Relaxed structures: P63/mmc Lu(0001) on P6/mmm BaAg5(0001)

3 cells of Lu(0001) on 1 of BaAg5(0001), with [01-10] along [11-20]; the film is strained by −3.9% and −3.9% in the plane and +2.5% along its normal. The learned potential PET-MAD placed the film on the substrate, for up to three pairs of terminations. DFT then relaxed up to 6 Å on each side of the interface, with the rest of the substrate held and the rest of the film rigid, and the same atoms of each slab alone.

The interface (15 Ag, 3 Ba and 15 Lu atoms), relaxed in r2SCAN+rVV10:
33
Lattice="5.8249 0 0 -2.9125 5.0446 0 0 0 38.4" pbc="T T F"
Ba 0.002 0.008 6.771
Ag 2.907 1.688 6.961
Ag 0.006 3.373 6.956
Ag 2.923 0 9.236
Ag -1.452 2.526 9.23
Ag 1.461 2.528 9.234
Ba 0 0 11.505
Ag 2.912 1.681 11.505
Ag 0 3.363 11.505
Ag 2.914 0.001 13.78
Ag -1.456 2.524 13.781
Ag 1.458 2.525 13.769
Ag 2.9 1.692 16.035
Ag 0.017 3.358 16.035
Ba 0.003 0.005 16.189
Ag 1.47 2.544 18.367
Ag 4.379 2.503 18.366
Ag -0.021 5.043 18.367
Lu 2.91 5.036 20.216
Lu 2.914 1.677 20.785
Lu -0.003 3.36 20.785
Lu 0.941 1.63 23.417
Lu 3.855 3.406 23.419
Lu 1.021 5.042 23.421
Lu 0.005 0.008 26.169
Lu 2.918 1.689 26.169
Lu 0.005 3.371 26.169
Lu 0.974 1.68 28.967
Lu -1.939 3.361 28.967
Lu 0.974 5.043 28.967
Lu 2.913 1.67 31.674
Lu 0.001 3.351 31.674
Lu 2.913 5.033 31.674

The strained slab of P63/mmc Lu(0001) alone (15 Lu atoms), relaxed in r2SCAN+rVV10:
15
Lattice="5.8249 0 0 -2.9125 5.0446 0 0 0 25.6" pbc="T T F"
Lu 2.914 1.673 7.193
Lu 0.002 3.354 7.182
Lu 2.914 5.036 7.182
Lu 3.891 0.001 9.992
Lu 0.978 1.683 9.993
Lu -1.934 3.364 9.992
Lu 0.01 0.008 12.804
Lu 2.922 1.689 12.804
Lu 0.01 3.371 12.804
Lu 0.978 1.68 15.602
Lu -1.934 3.361 15.602
Lu 0.978 5.043 15.602
Lu 2.918 1.67 18.31
Lu 0.005 3.351 18.31
Lu 2.918 5.033 18.31

The interface (15 Ag, 3 Ba and 15 Lu atoms), relaxed in r2SCAN+rVV10:
33
Lattice="5.8249 0 0 -2.9125 5.0446 0 0 0 38.4" pbc="T T F"
Ag 2.908 0.004 6.752
Ag 1.451 2.524 6.751
Ag 4.365 2.525 6.751
Ba 0.001 0.001 8.848
Ag 2.913 1.686 8.997
Ag 0.004 3.367 8.997
Ag 2.913 0 11.247
Ag -1.456 2.522 11.247
Ag 1.456 2.522 11.247
Ba 2.91 5.042 13.419
Ag 2.905 1.684 13.525
Ag 0.004 3.36 13.524
Ag 2.92 0.002 15.788
Ag 1.453 2.52 15.796
Ag 4.362 2.533 15.787
Ba 0.001 0.007 17.587
Ag 2.914 1.683 18.235
Ag -0.007 3.367 18.236
Lu 3.818 0 20.639
Lu 0.993 1.73 20.636
Lu 3.908 3.311 20.64
Lu 4.844 1.677 23.396
Lu 1.931 3.358 23.398
Lu -0.98 5.04 23.396
Lu 3.882 0.011 26.179
Lu 0.969 1.692 26.179
Lu -1.943 3.374 26.179
Lu 1.938 0.001 28.978
Lu 4.85 1.683 28.978
Lu 1.938 3.365 28.978
Lu 0.965 1.673 31.685
Lu 3.877 3.354 31.685
Lu 0.965 5.036 31.685

The slab of P6/mmm BaAg5(0001) alone (15 Ag and 3 Ba atoms), relaxed in r2SCAN+rVV10:
18
Lattice="5.8249 0 0 -2.9125 5.0446 0 0 0 25.6" pbc="T T F"
Ag 2.908 0.004 7.044
Ag 1.451 2.524 7.042
Ag 4.365 2.525 7.043
Ba 0.001 0.001 9.14
Ag 2.913 1.686 9.289
Ag 0.004 3.367 9.289
Ag 2.913 0 11.539
Ag -1.456 2.522 11.539
Ag 1.456 2.522 11.539
Ag 2.916 1.684 13.81
Ag 0.003 3.365 13.809
Ba -2.912 5.044 13.823
Ag -1.455 2.522 16.084
Ag 1.46 2.522 16.083
Ag 0.004 5.044 16.083
Ag 2.915 1.685 18.357
Ag 0.007 3.368 18.351
Ba 0.004 0.003 18.558
